Relaxed crystal structures

Mo2Ga2C (P63/mmc), relaxed in PBEsol:
{"group": "P6_3/mmc", "cell": {"a": 3.022, "c": 17.96}, "sites": [["Mo", "4f", "1/3", "2/3", 0.065], ["Ga", "4f", "1/3", "2/3", 0.6817], ["C", "2a", 0, 0, 0]]}

MoCrC (P21/c), relaxed in r2SCAN:
{"group": "P2_1/c", "cell": {"a": 4.638, "b": 5.109, "c": 7.344, "beta": 127.35}, "sites": [["Mo", "4e", 0.1201, 0.0777, 0.3819], ["Cr", "4e", 0.3677, 0.5747, 0.6175], ["C", "4e", 0.3796, 0.7511, 0.3731]]}

MoCrC (P21/c), no spin, relaxed in r2SCAN:
{"group": "P2_1/c", "cell": {"a": 4.554, "b": 5.039, "c": 7.153, "beta": 125.88}, "sites": [["Mo", "4e", 0.1194, 0.0814, 0.3775], ["Cr", "4e", 0.3693, 0.5788, 0.6179], ["C", "4e", 0.3877, 0.7439, 0.3745]]}
